Relaxed surfaces of Ti4CN3 (Pm-3m)

Miller indices refer to the conventional cell with roughly a = 4.3 Å. A slab's termination, or an adsorbate's site, needn't be the most stable one. Unless it was free, the lattice is the bulk crystal's, which may come from another functional.

A (100) slab (3 C, 9 N and 12 Ti atoms), relaxed in r2SCAN with the first 8 atoms held:
24
Lattice="4.254 0 0 0 4.254 0 0 0 25.335" pbc="T T F"
N 0 0 11.604
Ti 2.127 0 11.604
Ti 0 2.127 11.604
C 2.127 2.127 11.604
Ti 0 0 13.731
N 2.127 0 13.731
N 0 2.127 13.731
Ti 2.127 2.127 13.731
C 2.127 2.127 7.266
N 0 0 7.369
Ti 2.127 0 7.455
Ti 0 2.127 7.455
Ti 0 0 9.488
N 2.127 0 9.459
N 0 2.127 9.459
Ti 2.127 2.127 9.498
Ti 2.127 0 15.838
Ti 0 2.127 15.838
N 0 0 15.858
C 2.127 2.127 15.891
Ti 0 0 17.848
Ti 2.127 2.127 17.892
N 2.127 0 18.021
N 0 2.127 18.021
